Relaxed surfaces of TeMg4P6N12 (R3m)

Miller indices refer to the conventional cell with roughly a = 11.9 Å, c = 7.3 Å. A slab's termination, or an adsorbate's site, needn't be the most stable one. Unless it was free, the lattice is the bulk crystal's, which may come from another functional.

A (10-11) slab (8 Mg, 24 N, 12 P and 2 Te atoms), relaxed in r2SCAN with the first 18 atoms held:
46
Lattice="7.3349 0 0 -2.4628 6.9091 0 0 0 24.981" pbc="T T F"
P 6.082 0.828 10.148
P -1.262 6.007 10.148
N 5.518 0.467 11.627
Mg 5.215 3.4 11.613
N -1.413 5.355 11.627
Mg 1.452 6.054 11.613
Te 2.497 3.541 11.86
P 6.073 0.818 13.121
P -1.268 5.995 13.121
N 0.309 0.438 13.341
N 5.922 2.424 13.307
N 0.295 6.392 13.307
Mg 1.452 2.059 13.903
N 5.515 4.858 14.156
N 2.724 6.826 14.156
Mg 3.489 4.948 14.314
P 6.066 3.39 14.615
P 1.156 6.852 14.615
P 1.098 4.305 7
N 5.258 2.869 7.445
N 2.827 3.976 7.38
N 1.035 5.913 7.35
P 3.721 2.725 7.651
Mg 3.879 5.568 8.074
N 3.02 1.454 8.264
N 0.415 3.454 8.335
P 1.155 6.828 8.618
P -1.146 3.415 8.673
N 5.535 4.895 9.062
N 2.744 6.894 9.061
Mg 1.433 2.142 9.509
N 0.318 0.449 9.878
N 5.99 2.453 9.992
N 0.304 6.434 9.965
N 0.306 3.359 14.938
N 3.06 1.407 15.07
N 5.17 2.934 15.826
N 2.666 3.824 15.886
N 1.003 5.841 15.859
P 1.052 4.197 16.148
P 3.629 2.511 16.18
N 0.314 4.033 17.548
N 3.974 2.102 17.715
Mg 5.996 2.876 17.659
Mg 0.369 6.03 17.806
Te 2.52 1.436 19.061

A (40-41) slab (20 Mg, 60 N, 30 P and 5 Te atoms), relaxed in r2SCAN with the first 45 atoms held:
115
Lattice="11.9232 0 0 5.8958 10.3635 0 0 0 26.276" pbc="T T F"
N 4.208 0.472 10.89
N 7.656 0.486 10.9
N 2.491 3.424 10.89
N 9.347 3.408 10.901
N 4.208 6.414 10.9
N 7.584 6.439 10.901
Mg 11.849 6.891 10.916
N 11.88 3.957 11.212
N 9.314 8.369 11.212
N 14.381 8.364 11.232
N 10.17 5.915 11.605
N 13.545 5.924 11.628
N 11.847 8.844 11.628
Mg 2.658 1.546 11.652
P 10.396 4.308 11.77
P 13.37 4.317 11.775
P 8.885 6.906 11.77
P 14.847 6.898 11.781
P 10.363 9.486 11.775
P 13.337 9.494 11.781
Mg 8.202 2.107 12.05
Mg 5.887 6.087 12.05
Te 6.145 3.574 13.09
N 10.137 3.92 13.335
N 13.584 3.934 13.345
N 8.42 6.873 13.335
N 15.276 6.856 13.346
N 10.137 9.862 13.345
N 13.513 9.887 13.346
Mg 17.778 10.339 13.361
N 2.491 1.449 13.677
N 9.347 1.454 13.657
N 5.886 7.405 13.657
N 16.098 9.363 14.05
N 11.88 1.929 14.073
Mg 8.586 4.994 14.097
N 7.551 9.372 14.073
P 10.396 2.571 14.22
P 13.37 2.579 14.226
P 7.375 7.765 14.22
P 16.325 7.756 14.214
P 8.852 10.346 14.226
P 14.814 10.354 14.214
Mg 14.131 5.555 14.495
Mg 11.816 9.535 14.495
Mg 14.408 5.409 7.683
Mg 11.825 9.849 7.683
Te 10.207 5.937 8.042
N 13.476 3.855 8.41
N 15.273 6.992 8.393
N 10.014 9.807 8.41
N 13.629 9.818 8.393
N 10.125 4.028 8.503
N 8.507 6.809 8.503
Mg 5.724 3.329 8.834
N 5.957 1.333 8.921
N 3.503 2.038 8.923
N 8.506 1.966 8.882
N 4.104 4.519 8.921
N 5.915 6.421 8.882
N 7.49 4.356 9.137
Mg 15.027 8.739 9.243
P 4.397 0.766 9.272
P 7.508 0.761 9.262
Mg 11.886 2.999 9.321
P 2.84 3.443 9.272
P 8.822 3.426 9.349
P 7.34 5.974 9.349
P 4.374 6.15 9.262
Mg 8.484 8.848 9.321
Te 0.304 0.177 10.406
Te 11.791 6.858 15.441
Mg 5.9 3.431 15.747
N 10.172 2.923 15.81
N 13.559 2.953 15.807
N 7.57 7.396 15.81
N 16.118 7.425 15.811
N 9.271 10.325 15.807
N 14.423 10.338 15.811
N 5.941 0.467 16.113
N 3.344 4.932 16.113
N 8.386 4.877 16.053
N 4.241 2.467 16.426
N 7.568 2.461 16.461
N 5.882 5.361 16.461
P 4.457 0.868 16.638
P 2.958 3.445 16.638
P 8.841 3.422 16.616
P 7.346 5.992 16.616
P 7.435 0.861 16.659
P 4.425 6.037 16.659
Mg 11.875 2.478 16.884
Mg 8.026 9.096 16.884
Mg 15.664 9.11 16.93
Mg 12.05 7.008 18.096
N 4.178 0.547 18.232
N 7.7 0.518 18.214
N 2.541 3.361 18.232
N 9.292 3.57 18.18
N 7.698 6.311 18.18
N 4.257 6.436 18.214
Te 0.138 0.08 18.305
N 11.917 3.915 18.514
N 9.295 8.423 18.514
N 14.381 8.364 18.463
P 10.478 4.462 18.576
P 9.059 6.901 18.576
Mg 2.521 1.466 18.936
N 13.564 5.883 18.905
P 14.848 6.861 18.923
N 11.821 8.881 18.905
P 13.306 9.513 18.923
N 10.325 6.005 19.025
P 13.468 4.231 19.24
P 10.338 9.614 19.24

A (10-10) slab (12 Mg, 36 N, 18 P and 3 Te atoms), relaxed in r2SCAN with the first 25 atoms held:
69
Lattice="7.2812 0 0 0 11.9888 0 0 0 24.7026" pbc="T T F"
N 4.152 2.566 10.621
N 4.152 9.423 10.621
N 3.762 0 11.112
Mg 5.751 3.692 11.271
Mg 5.751 8.297 11.271
N 1.335 4.287 11.615
N 1.335 7.702 11.615
P 3.631 1.502 11.742
P 3.631 10.487 11.742
Mg 0.897 0 11.798
N 2.059 1.689 12.14
N 2.059 10.3 12.14
N 6.913 2.552 12.563
P 1.204 2.99 12.6
Mg 0.837 5.994 12.601
Te 5.12 5.994 12.601
P 1.204 8.999 12.6
N 6.913 9.437 12.563
N 6.579 0 13.099
N 4.486 1.754 13.099
N 4.486 10.235 13.099
P 6.059 1.503 13.46
P 6.059 10.486 13.46
N 1.725 3.429 14.082
N 1.725 8.56 14.082
N 7.009 8.646 7.176
N 6.164 6.111 7.712
Mg 1.278 9.764 7.851
Mg 1.631 1.631 8.114
N 3.63 1.735 8.114
P 6.224 7.737 8.174
N 3.278 10.422 8.208
Mg 3.351 6.351 8.548
N 4.609 7.972 8.471
P 5.866 4.911 8.619
N 4.365 4.409 8.687
Mg 4.278 0.022 8.944
P 3.585 2.925 9.125
N 1.985 3.375 9.133
N 2.178 8.299 9.071
P 3.606 9.154 9.083
Te 7.134 11.894 9.089
N 6.859 4.191 9.614
N 1.675 5.936 9.635
N 6.909 7.733 9.695
P 1.194 4.45 9.996
P 1.186 7.466 10.013
N 1.056 6.014 14.571
Mg 3.262 2.095 14.746
Mg 3.271 9.903 14.763
N 6.219 10.327 15.027
N 6.231 1.579 15.097
P 1.12 4.473 15.191
Mg 6.101 6.017 15.21
P 1.146 7.537 15.216
N 6.888 4.191 15.606
N 6.931 7.815 15.743
N 4.496 3.336 16.024
N 4.534 8.686 16.113
P 6.153 2.806 16.206
P 6.172 9.205 16.191
Te 2.413 0.017 16.305
Mg 6.886 11.822 16.294
P 3.654 4.58 16.356
P 3.689 7.433 16.41
N 2.125 4.466 16.463
N 4.42 5.998 16.538
N 2.166 7.56 16.465
N 6.515 10.036 17.479

A (11-20) slab (16 Mg, 48 N, 24 P and 4 Te atoms), relaxed in r2SCAN:
92
Lattice="7.3349 0 0 -2.5163 13.7422 0 0 0 26.3088" pbc="T T F"
Te 4.892 3.043 6.728
Mg 3.769 0.656 7.04
N 1.831 0.836 7.12
Mg 2.03 3.247 7.113
N 1.281 5.077 7.169
P 1.198 5.799 8.494
P 1.326 0.952 8.576
N 2.178 7.316 8.623
N 6.98 0.585 8.831
N 1.989 13.311 8.814
N -0.151 6.672 8.944
N 3.909 9.303 8.938
N 1.388 2.515 8.973
P 3.602 7.764 9.004
P 3.542 13.112 9.071
Mg 5.757 2.386 9.251
Mg 0.858 8.607 9.504
N 4.587 6.717 9.623
N 4.142 11.801 9.689
N -0.483 13.725 9.756
N 1.724 4.989 9.879
P -1.161 6.856 10.125
P 3.581 10.293 10.149
P 3.585 0.025 10.16
P 1.22 3.49 10.216
N 1.977 10.247 10.51
N 4.204 1.48 10.556
N -0.384 3.434 10.595
N -0.828 8.399 10.603
Mg 3.388 5.507 10.888
Mg -1.543 12.448 10.902
N 4.535 3.919 11.44
N -0.433 10.822 11.448
N 1.332 12.755 11.422
N 2.102 3.008 11.526
N 6.213 5.927 11.462
N 4.452 9.978 11.486
P 1.139 11.139 11.636
P 3.659 2.56 11.668
P 6.098 4.3 11.658
P -1.331 9.476 11.673
N 3.871 1.908 13.154
Mg 1.369 3.938 13.154
N -0.66 4.014 13.154
Te 2.359 6.769 13.154
Mg -0.429 6.89 13.154
N -1.172 8.836 13.154
N 1.713 10.843 13.154
Mg 3.743 10.856 13.154
Te 4.72 13.577 13.154
Mg 1.986 13.727 13.154
P 3.659 2.56 14.641
P -1.331 9.476 14.636
P 6.098 4.3 14.651
P 1.139 11.139 14.673
N 2.102 3.008 14.783
N 6.213 5.927 14.847
N 4.452 9.978 14.823
N 4.535 3.919 14.869
N -0.433 10.822 14.86
N 1.332 12.755 14.887
Mg 3.388 5.507 15.421
Mg -1.543 12.448 15.407
N -0.384 3.434 15.714
N -0.828 8.399 15.706
N 4.204 1.48 15.752
N 1.977 10.247 15.799
P 3.585 0.025 16.149
P 1.22 3.49 16.093
P -1.161 6.856 16.184
P 3.581 10.293 16.16
N 1.724 4.989 16.429
N 4.142 11.801 16.62
N -0.483 13.725 16.553
N 4.587 6.717 16.686
Mg 0.858 8.607 16.805
Mg 5.757 2.386 17.057
P 3.542 13.112 17.238
N 1.388 2.515 17.336
P 3.602 7.764 17.305
N -0.151 6.672 17.365
N 3.909 9.303 17.371
N 6.98 0.585 17.478
N 1.989 13.311 17.494
P 1.326 0.952 17.733
N 2.178 7.316 17.686
P 1.198 5.799 17.815
N 1.281 5.077 19.14
N 1.831 0.836 19.189
Mg 2.03 3.247 19.196
Mg 3.769 0.656 19.268
Te 4.892 3.043 19.58
